Relaxed structures: I4/mmm Cs2HgO2(101) on C2/c BiVO4(110)

3 cells of Cs2HgO2(101) on 3 of BiVO4(110), with [13-1] along [1-1-2]; the film is strained by +0.8% and −3.3% in the plane and +2.4% along its normal. The learned potential PET-MAD placed the film on the substrate, for up to three pairs of terminations. DFT then relaxed up to 6 Å on each side of the interface, with the rest of the substrate held and the rest of the film rigid, and the same atoms of each slab alone.

The interface (24 Bi, 30 Cs, 15 Hg, 126 O and 24 V atoms), relaxed in r2SCAN+rVV10:
219
Lattice="-7.6648 6.323 0 -7.6664 -6.323 0 0 0 53.76" pbc="T T F"
O -9.778 -2.325 7.066
O -4.667 -2.325 7.066
O -7.222 3.998 7.066
Bi -6.342 -4.201 7.3
Bi -8.897 2.122 7.3
Bi -3.786 2.122 7.3
O -13.42 -0.037 7.479
O -8.31 -0.037 7.479
O -3.199 -0.037 7.479
O -8.209 -5.301 7.942
O -10.763 1.022 7.942
O -5.652 1.022 7.942
V -8.828 -1.511 8.142
V -3.718 -1.511 8.142
V -6.272 4.812 8.142
O -7.395 -2.547 8.437
O -9.949 3.776 8.437
O -4.839 3.776 8.437
O -5.26 -4.105 9.151
O -7.814 2.218 9.151
O -2.704 2.218 9.151
V -8.96 -5.154 9.442
V -11.514 1.169 9.442
V -6.404 1.169 9.442
O -9.644 -1.286 9.68
O -4.534 -1.286 9.68
O -7.088 5.037 9.68
O -12.183 -0.229 10.209
O -7.072 -0.229 10.209
O -1.962 -0.229 10.209
O -7.771 -4.564 10.476
Bi -11.449 -2.432 10.537
Bi -6.339 -2.432 10.537
O -10.325 1.76 10.476
O -5.215 1.76 10.476
Bi -8.893 3.891 10.537
Bi -14.027 0.146 11.787
Bi -8.916 0.146 11.787
Bi -3.806 0.146 11.787
O -10.191 -4.097 11.902
O -5.08 -4.097 11.902
O -7.635 2.226 11.902
O -8.228 -2.155 12.13
O -3.117 -2.155 12.13
O -5.672 4.168 12.13
O -10.783 -1.178 12.562
O -5.672 -1.178 12.562
O -8.227 5.145 12.562
V -8.941 -3.512 12.919
V -11.495 2.811 12.919
V -6.385 2.811 12.919
O -7.664 -4.643 13.21
O -10.218 1.681 13.21
O -5.108 1.681 13.21
O -12.773 0.281 13.806
O -7.663 0.281 13.806
O -2.552 0.281 13.806
V -11.496 -0.85 14.097
V -6.385 -0.85 14.097
V -1.275 -0.85 14.097
O -9.654 -3.183 14.454
O -4.543 -3.183 14.454
O -7.098 3.14 14.454
O -12.209 -2.207 14.886
O -7.099 -2.207 14.886
O -9.653 4.116 14.886
O -10.219 -0.305 15.129
O -5.108 -0.305 15.129
O -7.663 6.018 15.129
Bi -6.386 -4.543 15.261
Bi -8.941 1.78 15.261
Bi -3.83 1.78 15.261
Bi -8.941 -1.89 16.435
Bi -3.831 -1.89 16.435
Bi -6.385 4.433 16.435
O -12.774 0.195 16.567
O -7.663 0.195 16.567
O -2.553 0.195 16.567
O -8.229 -4.226 16.81
O -10.784 2.097 16.81
O -5.673 2.097 16.81
O -10.784 -3.249 17.242
O -5.674 -3.249 17.242
O -8.228 3.074 17.242
V -11.497 0.74 17.599
V -6.386 0.74 17.599
V -1.276 0.74 17.599
O -10.22 -0.391 17.89
O -5.109 -0.391 17.89
O -7.664 5.932 17.89
O -12.775 -1.79 18.486
O -7.664 -1.79 18.486
O -2.554 -1.79 18.486
V -11.498 -2.921 18.777
V -6.387 -2.921 18.777
V -8.941 3.402 18.777
O -12.21 1.069 19.134
O -7.099 1.069 19.134
O -1.989 1.069 19.134
O -7.064 -4.299 19.545
O -4.514 2.026 19.536
O -9.618 2.039 19.555
O -10.242 -2.344 19.804
O -5.11 -2.348 19.767
O -7.703 3.993 19.81
Bi -14.052 -0.28 19.884
Bi -8.967 -0.281 19.929
Bi -3.861 -0.3 19.918
Bi -8.97 -3.971 21.126
Bi -6.412 2.243 21.109
O -12.677 -1.88 21.243
O -7.621 -1.85 21.235
Bi -11.573 2.333 21.202
O -2.519 -1.808 21.317
O -10.802 0.115 21.503
O -5.634 0.084 21.506
O -0.551 0.114 21.473
O -13.325 1.147 22.014
O -8.175 1.088 22.036
O -3.072 1.157 22.044
V -8.894 5.072 22.248
V -11.485 -1.277 22.267
V -6.39 -1.306 22.291
O -5.144 -2.433 22.473
O -10.075 -2.332 22.54
O -7.532 3.949 22.483
O -5.389 2.388 23.241
O -7.963 -3.908 23.263
O -10.349 2.414 23.254
V -6.513 -4.921 23.527
V -3.919 1.404 23.544
V -8.986 1.346 23.566
O -12.218 -1.155 23.788
O -7.118 -1.179 23.843
O -1.813 -1.068 23.84
O -14.657 -0.081 24.198
O -9.594 -0.088 24.237
O -4.388 -0.027 24.334
Bi -6.479 4.024 24.304
Bi -9.025 -2.256 24.4
Bi -3.548 -2.173 24.548
O -3.035 2.294 24.628
O -5.581 -4.177 24.669
O -7.993 2.145 24.667
O -2.956 -2.283 26.612
Cs -12.929 0.075 26.759
Cs -5.416 1.657 26.819
Cs -6.098 -2.201 26.918
Hg -8.754 4.07 27.376
O -10.522 -0.198 28.108
O -2.898 1.812 28.137
O -6.983 4.086 28.193
Hg -8.642 -4.418 28.357
Hg -8.615 -0.113 28.41
O -6.691 -4.311 28.724
O -6.675 -0.079 28.822
Cs -11.772 -2.337 29.556
Cs -11.593 2.001 29.593
Cs -3.919 -0.315 29.661
Cs -14.717 -0.162 30.877
Cs -7.088 2.04 30.945
Cs -7.088 -2.215 31.046
O -4.28 -2.476 31.842
O -11.947 -0.323 31.804
O -4.276 1.714 31.809
Hg -10.076 -0.15 32.392
Hg -2.41 1.957 32.392
Hg -10.075 4.065 32.392
O -8.246 -4.012 33.038
O -8.246 0.203 33.038
O -8.245 4.419 33.038
Cs -5.365 -0.234 33.799
Cs -13.03 1.874 33.799
Cs -5.364 3.982 33.799
Cs -8.382 -2.159 35.258
Cs -0.717 -0.052 35.258
Cs -8.382 2.056 35.258
O -5.501 -2.597 36.023
O -13.166 -0.489 36.023
O -5.501 1.619 36.023
Hg -3.668 -2.258 36.667
Hg -11.333 -0.15 36.667
Hg -3.667 1.957 36.667
O -9.504 -4.012 37.313
O -9.503 0.203 37.313
O -9.503 4.419 37.313
Cs -6.623 -4.449 38.074
Cs -6.622 -0.234 38.074
Cs -6.621 3.982 38.074
Cs -9.64 -2.159 39.533
Cs -1.974 -0.052 39.533
Cs -9.639 2.056 39.533
O -6.758 -2.597 40.298
O -14.424 -0.489 40.298
O -6.758 1.619 40.298
Hg -4.925 -2.258 40.941
Hg -12.59 -0.15 40.941
Hg -4.925 1.957 40.941
O -3.095 -1.904 41.588
O -10.761 0.204 41.588
O -3.095 2.311 41.588
Cs -7.969 -4.31 42.483
Cs -7.968 -0.095 42.483
Cs -7.968 4.12 42.483
Cs -11.083 -2.06 43.796
Cs -3.417 0.048 43.796
Cs -11.083 2.156 43.796
O -8.308 -2.198 44.953
O -0.642 -0.09 44.953
O -8.307 2.018 44.953
Hg -6.357 -2.124 45.338
Hg -14.022 -0.017 45.338
Hg -6.356 2.091 45.338
O -4.43 -2.037 45.629
O -12.095 0.071 45.629
O -4.429 2.178 45.629
Cs -9.531 -4.282 46.657
Cs -9.531 -0.067 46.657
Cs -9.53 4.149 46.657

The strained slab of I4/mmm Cs2HgO2(101) alone (30 Cs, 15 Hg and 30 O atoms), relaxed in r2SCAN+rVV10:
75
Lattice="-7.6648 6.323 0 -7.6664 -6.323 0 0 0 33.6" pbc="T T F"
Cs -5.53 -2.292 6.908
Cs -13.195 -0.184 6.908
Cs -5.53 1.923 6.909
O -2.956 -2.373 7.902
O -10.621 -0.265 7.902
O -2.955 1.843 7.902
Hg -8.694 -4.423 8.193
Hg -8.694 -0.208 8.194
Hg -8.693 4.007 8.194
O -6.74 -4.372 8.556
O -6.739 -0.157 8.556
O -6.739 4.058 8.556
Cs -11.619 -2.358 9.722
Cs -3.953 -0.25 9.722
Cs -11.618 1.858 9.722
Cs -7.069 -2.26 11.008
Cs -14.734 -0.153 11.007
Cs -7.068 1.955 11.008
O -4.287 -2.477 11.938
O -11.952 -0.369 11.938
O -4.286 1.738 11.938
Hg -10.079 -0.159 12.504
Hg -2.413 1.949 12.504
Hg -10.079 4.056 12.504
O -8.25 -4.02 13.15
O -8.249 0.195 13.15
O -8.249 4.41 13.15
Cs -5.368 -0.242 13.911
Cs -13.033 1.865 13.911
Cs -5.368 3.973 13.911
Cs -8.386 -2.168 15.37
Cs -0.72 -0.06 15.37
Cs -8.385 2.047 15.37
O -5.505 -2.605 16.135
O -13.17 -0.497 16.135
O -5.504 1.61 16.135
Hg -3.671 -2.267 16.779
Hg -11.337 -0.159 16.779
Hg -3.671 1.949 16.779
O -9.507 -4.02 17.425
O -9.507 0.195 17.425
O -9.506 4.41 17.425
Cs -6.626 -4.458 18.186
Cs -6.626 -0.242 18.186
Cs -6.625 3.973 18.186
Cs -9.643 -2.168 19.645
Cs -1.977 -0.06 19.645
Cs -9.643 2.047 19.645
O -6.762 -2.605 20.41
O -14.427 -0.498 20.41
O -6.761 1.61 20.41
Hg -4.929 -2.267 21.053
Hg -12.594 -0.159 21.053
Hg -4.928 1.949 21.053
O -3.099 -1.913 21.7
O -10.764 0.195 21.7
O -3.098 2.303 21.7
Cs -7.972 -4.319 22.596
Cs -7.972 -0.104 22.596
Cs -7.971 4.112 22.596
Cs -11.087 -2.068 23.908
Cs -3.421 0.039 23.908
Cs -11.086 2.147 23.908
O -8.311 -2.206 25.065
O -0.646 -0.099 25.065
O -8.311 2.009 25.065
Hg -6.36 -2.133 25.451
Hg -14.026 -0.025 25.451
Hg -6.36 2.082 25.451
O -4.433 -2.046 25.741
O -12.099 0.062 25.741
O -4.433 2.17 25.741
Cs -9.535 -4.29 26.769
Cs -9.534 -0.075 26.769
Cs -9.534 4.14 26.769
